Relaxed structures from a DFT study of the gas-phase abstraction Ga(CH3)3 + H → Ga(CH2)(CH3)2 + H2

They can include metastable forms and fragments. Learned potentials proposed many of the starting structures.

The reactants' complex (3 C, 1 Ga and 10 H atoms, doublet), relaxed in ωB97X-D3(BJ):
14
pbc="F F F"
Ga 0.466 -0.092 -0.666
C 0.21 -1.926 0.025
H 1.124 -2.516 -0.162
H -0.621 -2.449 -0.472
H 0.032 -1.936 1.112
C -1.86 0.71 -0.023
H -2.396 -0.036 -0.615
H -1.733 0.545 1.049
H -1.747 1.721 -0.422
C 1.418 1.249 0.432
H 2.506 1.132 0.287
H 1.162 2.281 0.148
H 1.217 1.119 1.508
H 0.224 0.198 -2.203
